Relaxed surfaces of HfTaSc2N4 (P4/mmm)

Miller indices refer to the conventional cell with roughly a = 4.5 Å, c = 4.5 Å. A slab's termination, or an adsorbate's site, needn't be the most stable one. Unless it was free, the lattice is the bulk crystal's, which may come from another functional.

A (001) slab (2 Hf, 8 N, 4 Sc and 2 Ta atoms), relaxed in RPBE with the first 8 atoms held:
16
Lattice="4.5111 0 0 0 4.5111 0 0 0 21.7329" pbc="T T F"
N 2.256 0 6.147
N 0 2.256 6.147
Hf 0 0 6.352
Ta 2.256 2.256 6.454
N 0 0 8.494
Sc 2.256 0 8.494
Sc 0 2.256 8.494
N 2.256 2.256 8.494
Hf 0 0 10.705
Ta 2.256 2.256 10.661
N 2.256 0 10.787
N 0 2.256 10.787
Sc 2.256 0 12.924
Sc 0 2.256 12.924
N 2.256 2.256 12.869
N 0 0 12.971

A (001) slab (2 Hf, 8 N, 4 Sc and 2 Ta atoms), relaxed in RPBE with the first 8 atoms held:
16
Lattice="4.5111 0 0 0 4.5111 0 0 0 21.7329" pbc="T T F"
N 0 0 6.254
Sc 2.256 0 6.313
Sc 0 2.256 6.313
N 2.256 2.256 6.342
Hf 0 0 8.494
N 2.256 0 8.494
N 0 2.256 8.494
Ta 2.256 2.256 8.494
Sc 2.256 0 10.709
Sc 0 2.256 10.709
N 2.256 2.256 10.749
N 0 0 10.776
Ta 2.256 2.256 12.773
Hf 0 0 12.885
N 2.256 0 13.076
N 0 2.256 13.076

A (001) slab with CO added as an adsorbate (1 C, 4 Hf, 16 N, 1 O, 8 Sc and 4 Ta atoms), relaxed in RPBE with the first 16 atoms held:
34
Lattice="4.5111 4.5111 0 -4.5111 4.5111 0 0 0 21.7329" pbc="T T F"
N 0 0 6.254
N -2.256 2.256 6.342
Sc 0 2.256 6.313
N 2.256 2.256 6.342
Sc -2.256 4.511 6.313
N 0 4.511 6.254
Sc 2.256 4.511 6.313
Sc 0 6.767 6.313
Hf 0 0 8.494
Ta -2.256 2.256 8.494
N 0 2.256 8.494
Ta 2.256 2.256 8.494
N -2.256 4.511 8.494
Hf 0 4.511 8.494
N 2.256 4.511 8.494
N 0 6.767 8.494
Sc 0.035 2.256 10.747
Sc -2.256 4.546 10.747
Sc 2.255 4.476 10.748
N -2.256 6.766 10.676
Sc -0.035 6.767 10.747
N 0.001 0 10.828
N -2.255 2.256 10.769
N 0 4.512 10.828
Ta -2.254 2.256 12.787
Hf -4.51 4.511 12.934
Hf -0.001 4.513 12.934
N -0.072 2.256 13.037
Ta 2.255 2.258 13.026
N -2.256 4.441 13.036
N 2.256 4.585 13.036
N 0.073 6.767 13.035
C 2.253 2.278 15.109
O 2.249 2.301 16.285

A (001) slab with CO added as an adsorbate (1 C, 4 Hf, 16 N, 1 O, 8 Sc and 4 Ta atoms), relaxed in RPBE with the first 16 atoms held:
34
Lattice="4.5111 4.5111 0 -4.5111 4.5111 0 0 0 21.7329" pbc="T T F"
N 0 0 6.254
N -2.256 2.256 6.342
Sc 0 2.256 6.313
N 2.256 2.256 6.342
Sc -2.256 4.511 6.313
N 0 4.511 6.254
Sc 2.256 4.511 6.313
Sc 0 6.767 6.313
Hf 0 0 8.494
Ta -2.256 2.256 8.494
N 0 2.256 8.494
Ta 2.256 2.256 8.494
N -2.256 4.511 8.494
Hf 0 4.511 8.494
N 2.256 4.511 8.494
N 0 6.767 8.494
Sc 0.034 2.236 10.747
N 2.25 2.251 10.717
Sc -2.275 4.545 10.747
Sc 2.275 4.476 10.75
Sc -0.035 6.786 10.75
N 0.011 0.011 10.85
N -0.002 4.509 10.83
N 2.251 6.762 10.775
Ta 2.248 6.759 12.791
Hf -0.007 4.503 12.927
N 2.213 4.637 12.947
N 0.126 6.724 12.947
Ta 2.346 2.346 13.037
N -0.059 2.259 13.055
N -2.252 4.452 13.055
Hf 4.465 4.465 13.091
C 3.083 3.085 14.795
O 3.844 3.847 15.386
